Relaxed structures from a DFT study of rutile TiO2; (101) film clamped to the lattice of MoO2

They can include metastable forms, forms that only their symmetry keeps from distorting, and reference structures, such as a clean host or a free molecule. Many lattices were held, and may come from another functional. Learned potentials proposed many of the starting structures, and made any amorphous part.

A crystal, started in the rutile structure (TiO2), loosely relaxed in PBEsol while clamped as a (101) film:
{"group": "Pc", "cell": {"a": 2.92, "b": 4.846, "c": 5.35, "beta": 120.34}, "sites": [["O", "2a", 0.2858, 0.4406, 0.2911], ["O", "2a", 0.6768, 0.0672, 0.6913], ["Ti", "2a", 0.0364, 0.2577, 0.5164]]}

A crystal, started in the rutile structure (16 O and 8 Ti atoms), relaxed in PBEsol while clamped as a (101) film:
24
Lattice="4.644 4.8462 0.1327 4.644 -4.8449 0.1327 -4.241 -0.0019 -5.9445" pbc="T T T"
Ti 0.531 -4.71 -5.793
O -1.014 -1.487 -5.833
Ti 0.233 -0.089 -5.805
O -1.021 3.323 -5.819
O -0.642 0.921 -4.395
Ti 2.784 -2.397 -4.279
O 1.194 -0.885 -4.302
O 4.013 0.923 -4.27
Ti 2.422 2.438 -4.286
O 1.212 3.959 -4.314
O 1.572 -3.318 -2.864
Ti 0.205 -0.157 -2.904
O 1.582 1.56 -2.872
O 3.427 -1.523 -2.778
Ti 4.8 0.196 -2.764
O 3.425 3.359 -2.779
Ti 2.496 -2.557 -1.377
O 0.999 -0.854 -1.386
O 3.814 0.91 -1.355
Ti 2.308 2.603 -1.389
O 3.793 -3.918 -1.345
O 5.646 -0.893 -1.263
O 6.02 -3.301 0.164
O 6.035 1.558 0.155

A crystal, started in the rutile structure (16 O and 8 Ti atoms), relaxed in r2SCAN+rVV10 while clamped as a (101) film:
24
Lattice="4.633 4.8485 0.1352 4.633 -4.8475 0.1352 -4.2028 -0.0014 -5.9666" pbc="T T T"
O -0.978 -1.49 -5.854
Ti 0.554 -4.721 -5.814
Ti 0.265 -0.08 -5.826
O -0.986 3.325 -5.836
O -0.625 0.918 -4.413
Ti 2.786 -2.392 -4.291
O 1.217 -0.884 -4.312
O 4.018 0.924 -4.28
Ti 2.45 2.434 -4.298
O 1.236 3.964 -4.329
O 1.578 -3.316 -2.874
Ti 0.224 -0.144 -2.914
O 1.586 1.562 -2.886
O 3.441 -1.524 -2.788
Ti 4.797 0.182 -2.772
O 3.434 3.359 -2.785
Ti 2.488 -2.554 -1.379
O 1.01 -0.853 -1.392
O 3.805 0.908 -1.362
Ti 2.317 2.6 -1.391
O 3.785 -3.923 -1.348
O 5.646 -0.891 -1.263
O 6 -3.301 0.165
O 6.015 1.559 0.159

A crystal, started in the rutile structure (16 O and 8 Ti atoms), relaxed in LDA while clamped as a (101) film:
24
Lattice="4.5929 4.8147 0.1244 4.5929 -4.8137 0.1244 -4.1503 -0.0015 -5.8889" pbc="T T T"
O -0.955 -1.48 -5.774
Ti 0.298 -0.069 -5.758
O -0.954 3.309 -5.764
Ti 0.546 -4.698 -5.747
O -0.606 0.916 -4.359
O 1.228 -0.879 -4.264
Ti 2.453 2.418 -4.255
O 1.234 3.933 -4.27
Ti 2.76 -2.377 -4.249
O 3.987 0.917 -4.249
O 1.569 -3.291 -2.855
Ti 0.227 -0.129 -2.879
O 1.579 1.54 -2.855
O 3.419 -1.504 -2.752
O 3.417 3.332 -2.761
Ti 4.769 0.169 -2.748
O 3.757 -3.897 -1.35
Ti 2.465 -2.515 -1.368
O 1.011 -0.856 -1.369
O 3.771 0.912 -1.355
Ti 2.31 2.561 -1.38
O 5.6 -0.884 -1.259
O 5.955 1.54 0.137
O 5.948 -3.278 0.15
